Relaxed point defects in MgIn2SnAs4 (I-42m)

Each is one defect in a periodic cell, named by the atoms that it adds and removes. Nearby atoms may have rearranged, and its site needn't be the most stable one. Unless it was free, the lattice is the bulk crystal's, which may come from another functional.

One Mg vacancy (As32In16Mg7Sn8), relaxed in r2SCAN+rVV10:
63
Lattice="-12.1493 0 0 0 -12.1493 0 18.224 18.224 12.0198" pbc="T T T"
Sn -9.163 -9.163 0.022
Sn -2.986 -2.986 0.022
As -1.35 -1.35 1.263
As 1.35 1.35 1.263
As -7.607 -7.607 1.472
As -1.51 -7.605 1.478
As -4.543 -4.543 1.472
As 1.51 -4.544 1.478
As -7.605 -1.51 1.478
As -4.544 1.51 1.478
In -0.055 -2.961 2.922
In -2.961 -0.055 2.922
In 2.961 0.055 2.922
In 0.055 2.961 2.922
In -3.028 -6.076 3
In 3.028 -6.073 3
In -6.076 -3.028 3
In -6.073 3.028 3
As 4.554 -4.554 4.529
As -1.512 -4.528 4.512
As -4.528 -1.512 4.512
As 1.518 -1.518 4.498
As -1.518 1.518 4.498
As 4.528 1.512 4.512
As 1.512 4.528 4.512
As -4.554 4.554 4.529
Mg 3.028 -3.028 5.998
Sn 0 0 5.989
Sn 6.075 0 6.008
Mg -3.028 3.028 5.998
Mg 3.046 3.046 6.017
Sn 0 6.075 6.008
Sn 6.075 6.075 6.025
Mg 9.103 9.103 6.017
As 1.52 1.52 7.486
As 7.586 1.548 7.503
As 4.557 4.557 7.516
As 10.601 4.563 7.503
As 1.548 7.586 7.503
As 7.593 7.593 7.516
As 4.563 10.601 7.503
As 10.629 10.629 7.486
In 12.151 3.047 9.014
In 12.148 9.102 9.014
In 9.102 12.148 9.014
In 3.047 12.151 9.014
In 6.129 3.115 9.093
In 9.035 6.021 9.093
In 3.115 6.129 9.093
In 6.021 9.035 9.093
As 13.68 4.565 10.536
As 10.619 7.585 10.536
As 7.585 10.619 10.536
As 13.681 10.617 10.543
As 4.565 13.68 10.536
As 10.617 13.681 10.543
As 7.424 4.725 10.753
As 4.725 7.424 10.753
Mg 12.149 6.075 12.017
Sn 15.238 9.06 11.992
Mg 6.075 12.149 12.017
Mg 12.149 12.149 12.018
Sn 9.06 15.238 11.992

Zn in place of one In atom (As64In31Mg16Sn16Zn, charge -1), relaxed in r2SCAN+rVV10:
128
Lattice="0 -12.1493 -12.0198 -12.1493 0 -12.0198 12.1493 0 -12.0198" pbc="T T T"
In -3.002 -12.102 -33.028
Zn -0.006 -9.115 -33.047
As -1.436 -10.545 -31.617
Sn -0.028 -12.112 -30.09
Mg -3.001 -9.147 -30.088
As -4.548 -10.618 -28.58
As 1.525 -10.623 -28.591
As -1.525 -7.599 -28.591
In 3.029 -12.141 -27.056
In 0 -9.112 -27.065
In -3.028 -6.082 -27.055
In -6.08 -9.117 -27.04
As -7.6 -10.63 -25.502
As -1.51 -10.637 -25.524
As 4.562 -10.638 -25.52
As -4.564 -7.583 -25.519
As 1.507 -7.584 -25.523
As -1.513 -4.561 -25.519
Mg -12.117 -12.109 -23.99
Mg 6.078 -12.144 -24.033
Sn -9.155 -9.136 -24.001
Sn -3.039 -9.115 -24.046
Sn 3.037 -9.107 -24.047
Mg 0.001 -6.071 -24.037
Sn -3.029 -3.03 -24.035
As -4.565 -10.632 -22.563
As 1.515 -10.634 -22.566
As 7.599 -10.636 -22.57
As -7.6 -7.586 -22.571
As -1.516 -7.589 -22.566
As 4.564 -7.591 -22.563
As -4.56 -4.558 -22.566
As 1.514 -4.555 -22.563
As -1.514 -1.501 -22.56
As -10.73 -10.531 -22.47
In -9.168 -12.108 -21.068
In -6.093 -9.108 -21.038
In 0 -9.112 -21.035
In 6.092 -9.115 -21.037
In -9.151 -6.123 -21.009
In -3.04 -6.073 -21.033
In 3.04 -6.071 -21.038
In 0.005 -3.021 -21.031
As -10.721 -7.681 -19.603
As -7.62 -10.622 -19.512
As -1.529 -10.623 -19.505
As 4.551 -10.621 -19.506
As -4.554 -7.6 -19.508
As 1.526 -7.598 -19.506
As 7.617 -7.601 -19.512
As -7.613 -4.559 -19.516
As -1.526 -4.545 -19.506
As 4.548 -4.547 -19.503
As -4.542 -1.515 -19.517
As 1.528 -1.515 -19.501
Mg -9.154 -9.074 -18.072
Sn -12.123 -6.111 -18.072
Sn -6.083 -12.138 -18.041
Sn 0.002 -12.147 -18.028
Mg -3.041 -9.108 -18.023
Mg 3.037 -9.112 -18.022
Sn -6.084 -6.072 -18.033
Sn -0.004 -6.073 -18.027
Sn 6.082 -6.083 -18.041
Mg -9.112 -3.042 -18.026
Mg -3.042 -3.031 -18.025
Mg 3.033 -3.031 -18.026
Mg 9.114 -3.04 -18.027
Sn -6.07 -0.001 -18.031
As -4.553 -10.628 -16.552
As -7.605 -7.607 -16.562
As 4.552 -7.595 -16.551
As -10.632 -4.561 -16.566
As -4.553 -4.554 -16.554
As 7.596 -4.554 -16.554
As -7.6 -1.521 -16.553
As -1.519 -1.514 -16.565
As 4.554 -1.519 -16.554
As 1.522 -10.623 -16.546
As -1.523 -7.599 -16.546
As 1.525 -4.553 -16.55
In -3.031 -12.139 -15.015
In -6.07 -9.106 -15.022
In 0 -9.11 -15.005
In -9.112 -6.072 -15.035
In -3.041 -6.075 -15.017
In 3.031 -6.083 -15.014
In -12.143 -3.04 -15.03
In -6.076 -3.037 -15.026
In -0.006 -3.033 -15.029
In 6.076 -3.036 -15.025
In -9.11 0 -15.015
In -3.039 -0.003 -15.034
As -1.509 -10.64 -13.481
As -4.554 -7.591 -13.483
As 1.507 -7.58 -13.479
As -7.588 -4.563 -13.498
As -1.505 -4.569 -13.489
As 4.561 -4.559 -13.496
As -10.649 -1.503 -13.487
As -4.566 -1.509 -13.496
As 1.51 -1.509 -13.499
As 7.588 -1.511 -13.495
Sn -2.999 -9.086 -11.982
Mg -6.069 -6.07 -12.015
Mg -0.037 -6.11 -11.971
Mg 6.069 -6.076 -12.013
Sn -9.11 -3.03 -12.022
Sn -3.043 -3.043 -12.023
Sn 3.027 -3.041 -12.016
Mg -6.085 -0.002 -12.014
Mg -0.005 0 -12.017
As -1.422 -7.692 -10.453
As -4.548 -4.571 -10.531
As 1.513 -4.571 -10.541
As -7.604 -1.504 -10.531
As -1.516 -1.519 -10.544
As 4.56 -1.515 -10.547
In -2.983 -6.115 -9.049
In -0.006 -3.053 -9.012
In -6.075 -3.037 -9.019
In 6.073 -3.038 -9.012
In -3.04 -0.002 -9.019
In 3.039 -0.001 -9.013
As -1.53 -4.558 -7.48
As -4.55 -1.525 -7.485
As 1.522 -1.527 -7.488
As -1.526 -1.52 -4.531

One interstitial H atom (As24HIn12Mg6Sn6, charge +1), loosely relaxed in r2SCAN+rVV10:
49
Lattice="3.0373 -9.112 -6.0099 3.0373 9.112 -6.0099 9.112 -3.0373 6.0099" pbc="T T T"
In 6.117 -3.057 -9.033
In 5.966 3.062 -8.993
In 9.242 -0.107 -8.931
As 4.582 -4.539 -7.485
As 7.604 -1.539 -7.48
As 4.55 1.491 -7.47
Sn 6.235 -5.96 -6.076
Mg 3.086 -3.013 -6.015
Mg 9.159 -3.014 -6.014
Sn 6.107 0.001 -5.996
Mg 3.041 3.033 -6.02
Sn 6.076 6.041 -6.021
H 4.359 -8.388 -5.447
As 13.636 -4.594 -4.476
As 7.677 -4.496 -4.497
As 4.575 -1.512 -4.522
As 10.644 -1.51 -4.522
As 7.637 1.524 -4.54
As 4.569 4.521 -4.541
As 4.836 -7.411 -4.359
In 9.154 -6.082 -3.002
In 6.091 -3.021 -2.995
In 12.124 -3.041 -2.986
In 3.055 0.023 -3.018
In 9.129 0.003 -2.995
In 6.124 3.035 -3.019
As 10.622 -10.588 -1.506
As 7.621 -7.572 -1.46
As 4.564 -4.58 -1.511
As 10.645 -4.567 -1.451
As 1.547 -1.514 -1.487
As 7.608 -1.509 -1.465
As 4.609 1.511 -1.491
As 10.655 1.518 -1.473
As 7.609 4.565 -1.471
Mg 11.874 5.852 -0.199
Sn 9.117 -9.101 0.016
Mg 6.076 -6.067 -0.015
Sn 9.117 -3.042 0.004
Mg 6.099 -0.001 0
Sn 9.105 3.013 0
As 10.653 -7.56 1.445
As 4.587 -1.547 1.436
As 7.598 -4.571 1.469
As 10.651 -1.517 1.466
As 7.602 1.492 1.487
In 9.121 -6.076 2.997
In 6.088 -3.053 2.986
In 9.162 0.001 2.995

One interstitial H atom (As24HIn12Mg6Sn6, charge -1), loosely relaxed in r2SCAN+rVV10:
49
Lattice="3.0373 -9.112 -6.0099 3.0373 9.112 -6.0099 9.112 -3.0373 6.0099" pbc="T T T"
In 6.071 -3.023 -9.019
In 9.082 -0.004 -8.988
In 6.007 3.044 -8.959
As 4.527 -4.536 -7.481
As 7.578 -1.505 -7.43
As 4.432 1.646 -7.357
Mg 9.156 -3.095 -6.088
Sn 6.029 -6.051 -5.978
Sn 12.138 0.006 -6.011
Sn 6.02 0.052 -6.014
Mg 9.088 3.047 -5.996
Sn 6.082 6.089 -5.984
As 10.596 -1.536 -4.57
As 4.513 -7.579 -4.486
As 7.574 -4.503 -4.543
As 4.512 -1.489 -4.527
As 7.538 1.564 -4.53
As 4.626 4.566 -4.462
As 13.697 -4.445 -4.444
In 9.074 0.004 -3.095
In 9.07 -6.031 -3.004
In 6.052 -2.998 -3.01
In 12.126 -2.945 -2.953
In 3.007 0.026 -2.982
In 6.151 3.102 -2.88
In 9.028 6.019 -2.907
As 10.692 1.486 -1.685
As 10.605 -10.646 -1.457
As 7.568 -7.568 -1.464
As 4.554 -4.539 -1.479
As 10.598 -4.519 -1.473
As 1.497 -1.512 -1.456
As 7.565 -1.454 -1.485
As 4.523 1.552 -1.455
As 7.745 4.416 -1.285
Mg 12.14 -12.126 0.011
Mg 12.143 -6.035 -0.029
Sn 9.063 -3.002 -0.004
Mg 6.03 0.022 0.013
Mg 11.958 0.228 0.175
Sn 9.46 2.73 0.269
H 10.615 1.594 1.238
As 10.661 -7.576 1.439
As 7.541 -4.512 1.473
As 4.562 -1.51 1.519
As 10.578 -1.52 1.507
As 7.511 1.511 1.519
In 9.136 -6.021 2.914
In 9.055 0.014 3.022

One interstitial S atom (As24In12Mg6SSn6, charge -2), relaxed in r2SCAN+rVV10:
49
Lattice="3.0373 -9.112 -6.0099 3.0373 9.112 -6.0099 9.112 -3.0373 6.0099" pbc="T T T"
In 5.989 -3.029 -9.018
In 9.13 -0.036 -8.972
In 6.073 3.035 -9.003
As 7.569 -1.528 -7.467
As 4.497 1.6 -7.444
As 4.573 -4.549 -7.26
Mg 9.123 -3.079 -6.093
Sn 6.014 0.012 -6.036
Sn 12.167 -0.047 -6.017
Mg 9.059 3.008 -5.999
Sn 6.104 -6.085 -5.916
Mg 3.018 -3.027 -5.946
As 10.569 -1.538 -4.597
As 7.504 1.53 -4.56
As 4.571 -7.629 -4.479
As 7.666 -4.539 -4.523
As 13.656 -4.343 -4.489
As 4.55 -1.516 -4.514
As 4.691 4.623 -4.536
In 6.131 -3.016 -3.054
In 9.062 0.009 -3.135
In 9.076 -6.112 -2.987
In 12.096 -2.936 -2.99
In 2.984 -0.047 -2.99
In 6.101 3.098 -2.978
In 9.102 6.073 -2.983
As 10.574 1.506 -1.674
As 10.675 -10.614 -1.513
As 4.632 -4.554 -1.54
As 10.653 -4.602 -1.509
As 7.626 -1.514 -1.501
As 4.516 1.543 -1.517
As 7.575 -7.602 -1.415
As 1.532 -1.579 -1.422
As 7.658 4.52 -1.431
Mg 6.067 0.041 -0.102
Sn 9.089 -3.137 -0.027
Sn 3.186 -3.037 0.027
Mg 0.024 0.035 -0.019
Mg 12.073 0.083 0.019
Sn 9.228 2.954 0.13
As 10.592 -1.668 1.447
As 10.623 -7.612 1.479
As 7.529 -4.588 1.461
As 4.652 -1.431 1.474
S 10.773 1.448 1.48
As 7.449 1.491 1.482
In 9.1 -6.068 2.971
In 9.184 0.081 2.982

One interstitial S atom (As24In12Mg6SSn6), loosely relaxed in r2SCAN+rVV10:
49
Lattice="3.0373 -9.112 -6.0099 3.0373 9.112 -6.0099 9.112 -3.0373 6.0099" pbc="T T T"
As 7.05 1.064 -9.813
In 6.072 -2.95 -9.103
In 5.944 3.184 -8.821
In 9.069 -0.164 -8.667
As 4.507 -4.432 -7.591
As 4.496 1.489 -7.362
As 7.545 -1.757 -7.267
Sn 6.328 -5.788 -6.358
Sn 6.074 -0.045 -5.959
Mg 9.182 -3.162 -5.864
Sn 12.165 -0.024 -5.941
S 5.28 -7.864 -5.689
As 13.644 -4.523 -4.628
As 7.712 1.48 -4.627
As 4.566 4.606 -4.571
As 4.503 -1.506 -4.493
As 10.648 -1.546 -4.467
As 7.577 -4.586 -4.423
In 6.237 3.105 -3.21
In 9.128 -6.164 -2.999
In 12.184 -3.071 -2.975
In 6.034 -3 -2.984
In 9.102 -0.024 -2.973
In 2.999 0.055 -2.992
In 12.115 3.035 -3.027
As 4.718 1.622 -1.723
As 10.627 -10.605 -1.453
As 10.595 -4.566 -1.477
As 1.472 -1.516 -1.523
As 10.639 1.496 -1.481
As 7.598 4.572 -1.503
As 7.629 -7.613 -1.407
As 4.554 -4.482 -1.397
As 7.526 -1.476 -1.437
Mg 6.117 -6.04 -0.041
Mg 12.14 -6.039 0.003
Sn 9.071 -3.027 -0.004
Sn 3.015 -2.929 0.015
Mg 5.944 0.078 -0.028
Sn 9.092 3.012 -0.031
Mg 12.116 0.016 0.058
As 7.564 1.482 1.43
As 10.643 -7.563 1.484
As 7.551 -4.527 1.495
As 10.583 -1.499 1.48
As 4.491 -1.406 1.548
In 6.053 -2.965 3
In 9.077 0.006 3.006
Mg 9.126 -2.993 5.97

One interstitial S atom (As24In12Mg6SSn6, charge -1, atomic moments summing to 0.5 μB), loosely relaxed in r2SCAN+rVV10:
49
Lattice="3.0373 -9.112 -6.0099 3.0373 9.112 -6.0099 9.112 -3.0373 6.0099" pbc="T T T"
In 5.99 -2.947 -9.092
In 5.974 3.177 -8.804
In 9.075 -0.147 -8.678
As 4.389 -4.404 -7.615
As 4.499 1.5 -7.36
As 7.54 -1.756 -7.3
Sn 6.502 -5.63 -6.57
Sn 6.072 -0.062 -5.977
Sn 6.012 6.149 -5.957
Sn 12.146 -0.064 -5.923
S 5.36 -7.71 -5.762
Mg 9.086 -3.218 -5.816
As 13.683 -4.462 -4.684
As 7.731 1.473 -4.668
As 4.531 -1.562 -4.525
As 10.607 -1.586 -4.461
As 4.531 4.58 -4.514
As 7.525 -4.624 -4.317
As 4.109 -7.971 -3.878
In 6.227 3.033 -3.206
In 12.203 -3.073 -2.984
In 3.023 -0.009 -3.037
In 9.086 -0.022 -2.973
In 12.1 3.03 -3.015
In 9.069 6.11 -2.986
In 9.169 -6.109 -2.949
In 6.065 -2.968 -2.933
As 4.766 1.461 -1.771
As 10.617 -10.617 -1.461
As 1.483 -1.534 -1.526
As 10.625 1.495 -1.468
As 7.55 4.555 -1.493
As 7.665 -7.625 -1.405
As 10.657 -4.556 -1.422
As 4.55 -4.462 -1.371
As 7.52 -1.426 -1.382
Mg 6.137 -6.039 -0.07
Mg 0.124 0.123 -0.083
Mg 12.116 -6.085 0.044
Sn 9.079 -3.014 -0.009
Mg 5.907 0.065 0.026
Sn 9.089 3.039 -0.028
Mg 12.096 0 0.082
As 7.522 1.53 1.408
As 10.616 -7.601 1.517
As 7.55 -4.53 1.493
As 10.565 -1.507 1.518
As 4.474 -1.442 1.567
In 9.015 0.041 2.98

One interstitial Cl atom (As24ClIn12Mg6Sn6, charge -1), relaxed in r2SCAN+rVV10:
49
Lattice="3.0373 -9.112 -6.0099 3.0373 9.112 -6.0099 9.112 -3.0373 6.0099" pbc="T T T"
In 6.101 -3.018 -8.989
In 9.125 -0.01 -9.006
In 6.059 3.028 -9.023
As 4.495 1.569 -7.477
As 4.559 -4.567 -7.376
As 7.596 -1.479 -7.449
Sn 6.074 -6.097 -5.973
Mg 9.086 -3.052 -6.044
Sn 6.005 0.018 -6.028
Sn 12.132 -0.033 -6.015
Mg 9.062 3.002 -6.03
Mg 3.039 9.096 -6.008
As 10.582 -1.544 -4.568
As 7.529 1.518 -4.567
As 4.683 4.594 -4.557
As 4.547 -7.626 -4.514
As 7.624 -4.569 -4.543
As 13.654 -4.468 -4.503
As 4.543 -1.547 -4.542
In 9.052 -0.013 -3.104
In 9.098 -6.114 -3.026
In 6.107 -3.04 -3.05
In 12.114 -2.997 -3.009
In 2.994 -0.074 -3.01
In 6.077 3.045 -3.005
In 9.083 6.063 -3.026
As 10.565 1.525 -1.662
As 10.606 -10.683 -1.461
As 7.582 -7.595 -1.457
As 4.596 -4.566 -1.535
As 10.634 -4.601 -1.514
As 7.594 -1.526 -1.5
As 4.513 1.513 -1.523
As 7.562 4.57 -1.484
As 1.51 -1.573 -1.448
Mg 6.066 0.033 -0.08
Mg 12.132 -6.088 0.009
Sn 9.071 -3.13 -0.039
Sn 3.143 -3.033 -0.004
Mg 12.071 0.048 -0.014
Sn 9.108 3.036 -0.007
As 7.523 -4.596 1.446
As 10.586 -1.68 1.449
Cl 10.765 1.391 1.434
As 10.621 -7.611 1.456
As 4.615 -1.453 1.456
As 7.517 1.48 1.468
In 9.099 -6.07 2.95
In 9.103 -0.053 3.031

One interstitial Cl atom (As24ClIn12Mg6Sn6, charge +1), loosely relaxed in r2SCAN+rVV10:
49
Lattice="3.0373 -9.112 -6.0099 3.0373 9.112 -6.0099 9.112 -3.0373 6.0099" pbc="T T T"
Cl 6.606 0.457 -10.338
In 6.072 -2.998 -9.091
In 9.376 -0.019 -8.721
As 4.524 -4.507 -7.566
As 7.612 -1.54 -7.484
As 4.582 1.537 -7.501
Sn 6.153 -5.997 -6.22
Mg 9.081 -3.079 -5.98
Sn 6.103 0.01 -6.033
Sn 12.259 -0.045 -5.911
Sn 6.037 6.191 -5.928
As 13.526 -4.676 -4.615
As 4.565 -1.519 -4.59
As 7.623 1.524 -4.561
As 4.532 4.569 -4.575
As 7.551 -4.598 -4.479
As 10.642 -1.554 -4.549
As 5.182 -6.992 -4.005
In 3.041 0.023 -3.117
In 6.094 3.065 -3.086
In 9.162 -6.091 -2.999
In 6.063 -2.978 -3.007
In 12.184 -3.038 -3.038
In 9.145 0 -3.05
In 3.051 -5.82 -2.748
As 10.627 -10.578 -1.556
As 1.577 -1.514 -1.572
As 4.585 1.501 -1.585
As 10.66 -4.538 -1.494
As 7.613 -1.483 -1.51
As 10.633 1.519 -1.519
As 7.552 4.57 -1.503
As 7.768 -7.516 -1.272
As 4.635 -4.375 -1.29
Mg 11.845 5.767 -0.376
Mg 6.036 -0.023 -0.069
Mg 12.152 0.015 -0.059
Sn 8.995 2.937 -0.074
Mg 12.15 -6.065 -0.027
Sn 9.105 -3.032 -0.041
Mg 6.103 -6.036 0.053
As 10.638 -1.494 1.4
As 7.508 1.451 1.439
As 10.722 -7.582 1.514
As 7.614 -4.519 1.5
As 4.56 -1.428 1.515
In 9.127 0.009 2.917
In 9.128 -6.083 2.973
In 6.049 -3.019 2.988

One interstitial Cl atom (As24ClIn12Mg6Sn6, atomic moments summing to 0.6 μB), loosely relaxed in r2SCAN+rVV10:
49
Lattice="3.0373 -9.112 -6.0099 3.0373 9.112 -6.0099 9.112 -3.0373 6.0099" pbc="T T T"
Cl 6.505 0.501 -10.291
In 6.032 -3.004 -9.086
In 9.223 0.022 -8.865
In 6.079 3.146 -8.845
As 4.544 -4.526 -7.523
As 7.587 -1.533 -7.512
As 4.536 1.517 -7.471
Sn 6.219 -5.941 -6.111
Mg 9.215 -2.958 -6.092
Mg 3.066 -3.023 -6.011
Sn 6.089 -0.003 -6.03
Sn 6.032 6.161 -5.953
As 13.485 -4.722 -4.643
As 7.744 -4.422 -4.565
As 7.627 1.524 -4.584
As 4.512 4.569 -4.572
As 4.58 -1.52 -4.543
As 10.69 -1.525 -4.543
As 5.461 -6.687 -3.767
In 3.04 0.02 -3.069
In 9.125 -0.019 -3.062
In 6.071 3.041 -3.101
In 9.123 -6.062 -3.009
In 12.19 -3.074 -3.04
In 6.104 -3.036 -3.014
As 10.614 -10.615 -1.551
As 1.54 -1.519 -1.556
As 10.667 -4.56 -1.48
As 7.609 -1.497 -1.495
As 4.58 1.519 -1.548
As 10.61 1.499 -1.523
As 7.567 4.535 -1.545
As 7.732 -7.576 -1.344
As 4.575 -4.419 -1.349
Mg 11.854 5.786 -0.292
Mg 6.018 -0.042 -0.058
Sn 8.949 2.887 -0.062
Mg 6.101 -6.051 -0.028
Sn 9.125 -3.036 -0.034
Mg 12.125 0.015 -0.043
Sn 9.231 -9.124 0.071
As 10.635 -1.498 1.435
As 10.733 -7.589 1.517
As 7.607 -4.547 1.46
As 4.524 -1.449 1.508
As 7.475 1.416 1.476
In 9.114 -6.099 2.97
In 6.051 -3.037 2.955
In 9.121 0.001 2.966

One interstitial Zn atom (As24In12Mg6Sn6Zn, charge -2), relaxed in r2SCAN+rVV10:
49
Lattice="3.0373 -9.112 -6.0099 3.0373 9.112 -6.0099 9.112 -3.0373 6.0099" pbc="T T T"
Mg 6.093 -0.056 -11.962
In 6.217 -2.981 -8.969
In 9.121 -0.044 -8.941
As 4.551 -4.513 -7.518
As 4.563 1.676 -7.406
As 7.723 -1.59 -7.349
Mg 3.102 -3.025 -6.052
Sn 6.071 -0.004 -6.077
Sn 6.097 -6.162 -6.032
Sn 12.151 -0.029 -5.974
Mg 9.105 -3.172 -5.888
Mg 9.084 3.085 -5.94
As 10.638 -1.593 -4.554
As 4.552 -1.512 -4.56
As 7.562 1.524 -4.574
As 4.485 4.584 -4.621
As 4.553 -7.668 -4.458
As 13.677 -4.571 -4.488
As 7.564 -4.615 -4.426
In 9.127 -0.001 -3.098
In 5.995 3.047 -3.101
Zn 12.199 -6.051 -3.029
In 3.073 -6.044 -3.008
In 6.099 -2.952 -2.991
In 12.258 -2.899 -2.967
In 3.056 0.01 -3.02
In 9.011 6.086 -3.008
In 9.047 -6.116 -2.89
As 10.788 1.381 -1.668
As 7.372 4.657 -1.608
As 10.747 -4.575 -1.498
As 4.597 -4.512 -1.476
As 1.51 -1.508 -1.506
As 7.535 -1.347 -1.477
As 4.652 1.447 -1.501
As 10.58 -10.741 -1.392
As 7.539 -7.606 -1.351
Sn 9.113 3.027 -0.281
Sn 9.042 -3.006 -0.08
Sn 3.036 -3.014 -0.025
Mg 12.039 0.004 0.039
Mg 6.11 0.086 0.069
As 10.716 -7.586 1.394
As 4.557 -1.451 1.438
As 7.565 -4.517 1.523
As 10.572 -1.525 1.513
As 7.616 1.548 1.574
In 9.162 -6.094 2.916
In 9.046 -0.101 3.098

One interstitial Zn atom (As64In32Mg16Sn16Zn, charge +2), relaxed in r2SCAN+rVV10:
129
Lattice="0 -12.1493 -12.0198 -12.1493 0 -12.0198 12.1493 0 -12.0198" pbc="T T T"
As -1.522 -10.616 -31.517
Mg 3.036 -9.113 -30.046
As -4.538 -10.638 -28.569
As 1.529 -10.639 -28.582
As -1.491 -7.631 -28.599
In 0.019 -9.131 -27.05
In 3.043 -6.084 -27.033
As -1.477 -10.702 -25.554
As -7.586 -10.65 -25.501
As 4.551 -10.63 -25.523
As -4.507 -7.618 -25.501
As 1.505 -7.601 -25.52
As -1.576 -4.553 -25.499
Mg 6.059 -12.117 -24.033
Sn -3.039 -9.293 -24.043
Sn 3.041 -9.11 -24.039
Zn -3.039 -6.088 -24.039
Mg 0.057 -6.081 -24.033
Mg 6.073 -6.079 -24.034
Sn 3.036 -3.052 -24.044
As -10.625 -10.631 -22.563
As 1.513 -10.65 -22.584
As 7.587 -10.63 -22.567
As -7.586 -7.603 -22.561
As -1.577 -7.621 -22.577
As 4.56 -7.592 -22.562
As -4.502 -4.55 -22.579
As 1.508 -4.561 -22.556
As -4.591 -10.7 -22.525
As -1.489 -1.467 -22.527
In 9.1 -12.113 -21.02
In 0.072 -9.159 -20.984
In -6.093 -9.129 -21.034
In 6.073 -9.117 -21.038
In 3.043 -6.077 -21.043
In 0.015 -3.033 -21.031
In 6.074 -3.048 -21.041
In -3.038 -6.083 -20.886
As -7.609 -10.632 -19.503
As -1.538 -10.63 -19.512
As 4.549 -10.631 -19.508
As -10.617 -7.611 -19.518
As -4.582 -7.631 -19.48
As 1.535 -7.588 -19.498
As 7.598 -7.605 -19.514
As -7.616 -4.574 -19.496
As 4.539 -4.551 -19.514
As -1.5 -4.531 -19.479
As -4.543 -1.533 -19.517
As 1.53 -1.526 -19.505
Sn 6.064 -6.082 -18.058
Mg -3.028 -9.117 -18.013
Mg 3.034 -9.133 -18.023
Mg 9.099 -9.117 -18.037
Sn -6.084 -6.077 -18.004
Sn 0.005 -6.085 -18.005
Mg -3.054 -3.044 -18.015
Mg 3.033 -3.045 -18.027
Sn -0.004 -0.006 -18.034
As -4.562 -10.618 -16.565
As 4.54 -7.585 -16.562
As -10.618 -4.581 -16.561
As 7.565 -4.536 -16.578
As -1.515 -1.546 -16.568
As 4.543 -1.522 -16.562
As 1.518 -10.638 -16.549
As -7.607 -7.605 -16.546
As -1.523 -7.603 -16.545
As -4.556 -4.559 -16.544
As 1.529 -4.557 -16.549
As -7.597 -1.528 -16.549
In 9.109 -6.087 -15.173
In 6.004 -9.159 -15.081
In -3.033 -12.113 -15.04
In -6.074 -9.11 -15.021
In 0.001 -9.118 -15.022
In -3.038 -6.081 -15.017
In 3.029 -6.079 -15.017
In -0.002 -3.051 -15.022
In -6.078 -3.044 -15.02
In 6.054 -3.031 -15.034
In -3.044 -0.053 -15.042
In 3.037 -0.005 -15.023
As -1.514 -10.634 -13.495
As -4.568 -7.587 -13.495
As 1.508 -7.588 -13.496
As -7.588 -4.572 -13.496
As -1.51 -4.571 -13.497
As 4.565 -4.56 -13.506
As -10.646 -1.515 -13.479
As -4.566 -1.526 -13.493
As 1.52 -1.53 -13.503
As 7.549 -1.462 -13.532
Mg 0.008 -12.122 -12.018
Sn -3.039 -9.108 -12.022
Sn 3.033 -9.111 -12.026
Mg -0.004 -6.08 -12.015
Mg 6.011 -6.083 -12.021
Sn -3.039 -3.053 -12.022
Sn 3.031 -3.052 -12.021
Sn 9.107 -2.876 -12.023
Mg -6.091 -0.041 -12.017
Mg 0.011 -0.045 -12.012
As 4.56 -1.515 -10.564
As -1.513 -7.593 -10.545
As -4.564 -4.569 -10.544
As 1.514 -4.57 -10.544
As -7.603 -1.533 -10.541
As -1.515 -1.533 -10.545
In -0.002 -9.115 -9.023
In -3.038 -6.08 -9.023
In 3.031 -6.086 -9.026
In 0 -3.046 -9.018
In 5.999 -3.01 -8.967
In -3.027 -0.051 -8.996
In -9.113 -0.005 -9.02
In 3.037 -0.007 -9.004
As -1.526 -4.556 -7.492
As -4.557 -1.547 -7.475
As 1.521 -1.532 -7.489
Sn 0.008 -6.081 -6.039
Mg -3.029 -3.045 -6.014
Mg 3.033 -3.029 -6.002
Sn -6.075 -0.004 -6.014
Sn 0.004 -0.009 -6.01
Sn 6.066 -0.007 -6.011
As -1.538 -1.528 -4.524
In 0.066 -3.011 -3.057
In 3.034 -0.009 -3.01
